Relaxed structures from a DFT study of gaseous NC4H8; name: the neutral radical of the pyrrolidino ligand

They can include metastable forms and fragments. An ion may have rearranged or come apart. Learned potentials proposed many of the starting structures.

The neutral form of the molecule with SMILES C1CC[N]C1 (4 C, 8 H and 1 N atoms, doublet), relaxed in ωB97X-D3(BJ):
13
pbc="F F F"
C 1.04 0.299 0.053
C -0.286 1.029 -0.181
C -1.304 0.001 0.336
N -0.752 -1.327 0.128
C 0.646 -1.16 -0.224
H 1.862 0.657 -0.585
H 1.358 0.412 1.103
H -0.354 2.002 0.329
H -0.441 1.205 -1.259
H -2.303 0.069 -0.126
H -1.465 0.119 1.428
H 1.259 -1.91 0.303
H 0.74 -1.396 -1.305

The cation of the molecule with SMILES C1CC[N]C1 (4 C, 8 H and 1 N atoms, charge +1, singlet), relaxed in ωB97X-D3(BJ):
13
pbc="F F F"
C -0.741 0.888 -0.446
C 0.687 0.896 0.143
C 1.059 -0.588 0.308
N -0.267 -1.254 0.225
C -1.215 -0.494 -0.176
H -1.424 1.636 -0.014
H -0.773 1.041 -1.541
H 1.401 1.425 -0.501
H 0.687 1.398 1.121
H 1.683 -0.987 -0.507
H 1.529 -0.837 1.268
H -2.231 -0.881 -0.309
H -0.394 -2.242 0.429

The anion of the molecule with SMILES C1CC[N]C1 (4 C, 8 H and 1 N atoms, charge -1, singlet), relaxed in ωB97X-D3(BJ):
13
pbc="F F F"
C 1.066 0.28 -0.134
C -0.243 1.081 0.06
C -1.301 -0.056 0.244
N -0.604 -1.179 0.78
C 0.565 -1.198 -0.036
H 1.565 0.51 -1.097
H 1.787 0.492 0.675
H -0.196 1.709 0.968
H -0.464 1.749 -0.797
H -1.741 -0.242 -0.791
H -2.15 0.264 0.882
H 1.348 -1.878 0.355
H 0.368 -1.532 -1.109

The neutral form of the molecule with SMILES C1=NCCC1 (4 C, 7 H and 1 N atoms, singlet), relaxed in ωB97X-D3(BJ):
12
pbc="F F F"
C 1.31 0.427 -0.255
N 0.631 1.417 0.148
C -0.762 0.985 0.34
C -0.762 -0.557 0.281
C 0.567 -0.877 -0.424
H 2.368 0.54 -0.487
H -1.14 1.379 1.286
H -1.364 1.431 -0.458
H -0.758 -0.971 1.291
H -1.631 -0.96 -0.241
H 0.439 -1.091 -1.491
H 1.104 -1.724 0.011

The cation of the molecule with SMILES C1=NCCC1 (4 C, 7 H and 1 N atoms, charge +1, doublet), relaxed in ωB97X-D3(BJ):
12
pbc="F F F"
C 1.409 0.234 -0.288
N 0.71 1.206 0.071
C -0.725 1.116 0.292
C -0.828 -0.447 0.282
C 0.496 -0.972 -0.347
H 2.466 0.302 -0.531
H -0.995 1.572 1.241
H -1.242 1.607 -0.533
H -0.917 -0.794 1.311
H -1.707 -0.761 -0.277
H 0.4 -1.243 -1.404
H 0.934 -1.819 0.183
